Relaxed structures: F-43m ZnSe(110) on Pnma CaSnO3(100)

2 cells of ZnSe(110) on 1 of CaSnO3(100), with [001] along [001]; the film is strained by −1.2% and −2.4% in the plane and +1.5% along its normal. The learned potential PET-MAD placed the film on the substrate, for up to three pairs of terminations. DFT then relaxed up to 6 Å on each side of the interface, with the rest of the substrate held and the rest of the film rigid, and the same atoms of each slab alone.

The interface (14 Ca, 42 O, 20 Se, 14 Sn and 20 Zn atoms), relaxed in r2SCAN+rVV10:
110
Lattice="5.5101 0 0 0 7.8854 0 0 0 53.76" pbc="T T F"
O 3.823 0.141 7.292
O 3.823 3.803 7.292
Ca 2.985 5.915 7.928
O 0.665 1.971 7.951
Sn 5.473 0.09 8.336
Ca 2.873 1.973 8.312
Sn 5.473 3.852 8.336
O 5.249 5.913 8.378
O 1.73 4.329 9.28
O 1.729 7.498 9.282
O 4.532 0.382 10.093
O 4.531 3.558 10.091
O 2.195 1.971 10.803
Ca 0.1 5.914 10.78
Sn 2.762 0.019 11.052
Sn 2.761 3.922 11.052
O 3.309 5.913 11.217
Ca 5.467 1.971 11.447
O 1.115 4.371 12.222
O 1.115 7.458 12.223
O 3.842 0.425 12.776
O 3.842 3.517 12.776
Ca 2.678 5.914 13.611
O 0.57 1.971 13.7
Sn 0 0 13.917
Sn 0 3.943 13.917
O 4.94 5.914 14.135
Ca 2.832 1.971 14.223
O 1.668 4.368 15.058
O 1.668 7.46 15.058
O 4.423 0.425 15.617
O 4.423 3.517 15.617
O 2.185 1.971 16.541
Ca 0.077 5.914 16.453
Sn 2.755 0 16.759
Sn 2.755 3.943 16.759
O 3.325 5.914 16.976
Ca 5.433 1.971 17.065
O 1.087 4.368 17.9
O 1.087 7.46 17.9
O 3.842 0.425 18.459
O 3.842 3.517 18.459
Ca 2.678 5.914 19.294
O 0.57 1.971 19.382
Sn 0 0 19.6
Sn 0 3.943 19.6
O 4.94 5.914 19.817
Ca 2.832 1.971 19.906
O 1.668 4.368 20.741
O 1.668 7.46 20.741
O 4.399 0.397 21.306
O 4.399 3.546 21.306
Ca 0.027 5.914 22.102
O 2.288 1.971 22.213
Ca 0.047 1.971 22.539
Sn 2.743 3.964 22.481
Sn 2.742 7.864 22.481
O 3.266 5.914 22.692
O 0.939 4.246 23.376
O 0.939 7.582 23.376
O 3.574 0.352 24.376
O 3.574 3.59 24.377
O 0.362 1.971 24.844
Sn 5.437 3.965 25.074
O 4.928 5.914 25.083
Sn 5.437 7.862 25.074
Ca 2.651 5.914 25.427
Ca 2.479 1.971 25.776
O 1.399 4.094 26.41
O 1.399 7.733 26.409
Se 4.532 1.969 27.918
Zn 0.408 4.064 28.144
Se 4.337 5.912 28.057
Zn 0.408 7.761 28.144
Zn 3.22 1.969 29.993
Se 1.775 0.011 30.111
Se 1.775 3.926 30.111
Zn 3.175 5.912 30.146
Zn 0.408 0.019 32.126
Se 4.492 1.969 32.09
Zn 0.408 3.919 32.126
Se 4.539 5.911 32.144
Zn 3.166 1.969 34.145
Se 1.762 3.94 34.145
Zn 3.166 5.912 34.145
Se 1.762 7.883 34.145
Se 4.518 1.969 36.171
Zn 0.411 3.94 36.172
Se 4.518 5.912 36.171
Zn 0.411 7.883 36.172
Zn 3.166 1.969 38.198
Se 1.762 3.94 38.198
Zn 3.166 5.912 38.198
Se 1.762 7.883 38.198
Se 4.518 1.969 40.224
Zn 0.411 3.94 40.224
Se 4.518 5.912 40.224
Zn 0.411 7.883 40.224
Zn 3.153 1.975 42.22
Zn 3.153 5.917 42.22
Se 1.743 0.003 42.269
Se 1.743 3.945 42.269
Se 4.525 1.978 44.237
Se 4.525 5.92 44.237
Zn 0.432 0.007 44.361
Zn 0.432 3.95 44.361
Zn 2.756 1.978 45.826
Zn 2.756 5.921 45.826
Se 1.626 0.006 46.474
Se 1.626 3.949 46.474

The strained slab of F-43m ZnSe(110) alone (20 Se and 20 Zn atoms), relaxed in r2SCAN+rVV10:
40
Lattice="5.5101 0 0 0 7.8854 0 0 0 32" pbc="T T F"
Se 4.344 1.971 6.708
Se 4.343 5.913 6.708
Zn 5.475 3.942 7.354
Zn 5.474 7.884 7.354
Zn 3.155 1.97 8.825
Zn 3.154 5.912 8.825
Se 1.735 3.941 8.945
Se 1.735 7.883 8.945
Se 4.468 1.967 10.916
Se 4.468 5.91 10.915
Zn 0.369 3.939 10.967
Zn 0.369 7.881 10.967
Zn 3.14 1.965 12.963
Se 1.736 3.936 12.963
Zn 3.14 5.907 12.963
Se 1.736 7.879 12.963
Se 4.491 1.965 14.989
Zn 0.385 3.936 14.989
Se 4.491 5.907 14.989
Zn 0.385 7.879 14.989
Zn 3.14 1.965 17.016
Se 1.736 3.936 17.016
Zn 3.14 5.907 17.016
Se 1.736 7.879 17.016
Se 4.491 1.965 19.042
Zn 0.385 3.936 19.042
Se 4.491 5.907 19.042
Zn 0.385 7.879 19.042
Zn 3.127 1.97 21.038
Zn 3.127 5.913 21.038
Se 1.717 3.941 21.087
Se 1.717 7.884 21.087
Se 4.498 1.974 23.055
Se 4.498 5.916 23.055
Zn 0.406 0.003 23.179
Zn 0.406 3.945 23.179
Zn 2.729 1.974 24.644
Zn 2.729 5.917 24.644
Se 1.599 0.002 25.292
Se 1.599 3.945 25.292
